Relaxed crystal structures

BiAsTe3 (P21/m), relaxed in r2SCAN+rVV10:
{"group": "P2_1/m", "cell": {"a": 7.166, "b": 4.177, "c": 11.136, "beta": 99.86}, "sites": [["Bi", "2e", 0.1469, 0.25, 0.1446], ["As", "2e", 0.2701, 0.25, 0.4955], ["Te", "2e", 0.5454, 0.25, 0.3511], ["Te", "2e", 0.7371, 0.25, 0.0292], ["Te", "2e", 0.9538, 0.25, 0.6544]]}

CoTe2 (Pnnm), relaxed in r2SCAN+rVV10:
{"group": "Pnnm", "cell": {"a": 5.304, "b": 6.361, "c": 3.914}, "sites": [["Co", "2a", 0, 0, 0], ["Te", "4g", 0.2203, 0.3648, 0]]}
